Relaxed structures: Pnnm CrB4(101) on P4/mmm MnAl(001)

1 cell of CrB4(101) on 4 of MnAl(001), with [10-1] along [100]; the film is strained by +2.4% and +1.5% in the plane and −0.5% along its normal. The learned potential PET-MAD placed the film on the substrate, for up to three pairs of terminations. DFT then relaxed up to 6 Å on each side of the interface, with the rest of the substrate held and the rest of the film rigid, and the same atoms of each slab alone.

The interface (16 Al, 40 B, 10 Cr and 16 Mn atoms), relaxed in r2SCAN+rVV10:
82
Lattice="5.5807 0 0 0 5.5807 0 0 0 38.4" pbc="T T F"
Al 1.395 1.395 7.145
Al 4.186 1.395 7.145
Al 1.395 4.186 7.145
Al 4.186 4.186 7.145
Mn 0 0 8.905
Mn 2.79 0 8.905
Mn 0 2.79 8.905
Mn 2.79 2.79 8.905
Al 1.395 1.395 10.665
Al 4.186 1.395 10.665
Al 1.395 4.186 10.665
Al 4.186 4.186 10.665
Mn 0 0 12.426
Mn 2.79 0 12.426
Mn 0 2.79 12.426
Mn 2.79 2.79 12.426
Al 1.395 1.395 14.186
Al 4.186 1.395 14.186
Al 1.395 4.186 14.186
Al 4.186 4.186 14.186
Mn 5.573 5.575 15.948
Mn 0.007 2.781 15.982
Mn 2.797 2.795 15.959
Mn 2.784 5.578 15.955
Al 1.402 1.378 17.721
Al 4.183 1.383 17.747
Al 4.182 4.189 17.727
Al 1.402 4.197 17.75
Mn 0.083 2.743 19.45
Mn 2.641 0.044 19.593
Mn 2.924 2.828 19.557
Mn 5.483 5.518 19.621
B 1.682 1.989 21.063
B 4.468 2.868 21.198
B 4.193 4.562 21.257
B 1.399 0.328 21.355
Cr 3.579 1.056 21.693
Cr 0.784 3.847 21.668
B 0.1 1.776 21.984
B 2.863 3.089 22.005
B 5.398 0.027 22.145
B 2.627 4.847 22.15
B 3.159 2.044 23.522
B 0.37 2.828 23.508
B 2.913 0.309 23.663
B 0.123 4.563 23.658
Cr 5.026 1.04 24.068
Cr 2.236 3.829 24.065
B 1.554 1.776 24.451
B 4.348 3.088 24.452
B 1.318 0.037 24.585
B 4.112 4.827 24.587
B 4.637 2.043 25.941
B 1.84 2.821 25.939
B 4.396 0.301 26.073
B 1.603 4.565 26.072
Cr 0.927 1.038 26.472
Cr 3.716 3.828 26.473
B 3.039 1.779 26.874
B 0.245 3.096 26.875
B 2.796 0.039 27.004
B 0.016 4.838 27.008
B 0.529 2.044 28.34
B 3.32 2.83 28.338
B 0.275 0.314 28.474
B 3.063 4.561 28.475
Cr 2.405 1.039 28.856
Cr 5.194 3.836 28.856
B 4.524 1.763 29.274
B 1.735 3.111 29.276
B 4.239 0.037 29.432
B 1.448 4.837 29.43
B 1.965 2.038 30.857
B 4.755 2.839 30.851
B 1.708 0.3 30.989
B 4.499 4.579 30.993
Cr 3.84 1.041 31.211
Cr 1.049 3.836 31.212
B 0.326 1.728 31.488
B 3.116 3.151 31.487
B 0.076 0.085 31.642
B 2.865 4.793 31.639

The strained slab of Pnnm CrB4(101) alone (40 B and 10 Cr atoms), relaxed in r2SCAN+rVV10:
50
Lattice="5.5807 0 0 0 5.5807 0 0 0 24" pbc="T T F"
B 4.455 2.594 6.75
B 1.665 1.718 6.75
B 1.425 0.09 6.916
B 4.216 4.222 6.915
Cr 3.467 0.77 7.249
Cr 0.676 3.542 7.248
B 0.013 1.496 7.447
B 2.803 2.817 7.448
B 2.569 4.54 7.585
B 5.359 5.353 7.584
B 3.103 1.761 9.04
B 0.312 2.551 9.04
B 2.855 0.021 9.19
B 0.064 4.291 9.19
Cr 4.965 0.763 9.607
Cr 2.174 3.549 9.607
B 1.488 1.501 9.975
B 4.279 2.811 9.977
B 4.049 4.545 10.104
B 1.259 5.347 10.103
B 4.565 1.766 11.468
B 1.768 2.544 11.465
B 4.324 0.024 11.599
B 1.531 4.288 11.599
Cr 0.855 0.761 11.999
Cr 3.644 3.551 11.999
B 2.967 1.502 12.401
B 0.173 2.819 12.401
B 5.524 4.561 12.534
B 2.724 5.342 12.531
B 0.457 1.767 13.867
B 3.248 2.553 13.864
B 0.203 0.036 14.001
B 2.991 4.284 14.001
Cr 2.333 0.762 14.382
Cr 5.122 3.559 14.383
B 4.452 1.486 14.8
B 1.663 2.834 14.802
B 1.375 4.56 14.957
B 4.167 5.341 14.958
B 1.893 1.761 16.383
B 4.683 2.562 16.377
B 1.635 0.022 16.516
B 4.427 4.302 16.52
Cr 3.768 0.764 16.738
Cr 0.977 3.558 16.738
B 0.254 1.451 17.015
B 3.044 2.873 17.014
B 2.793 4.516 17.165
B 0.004 5.388 17.168
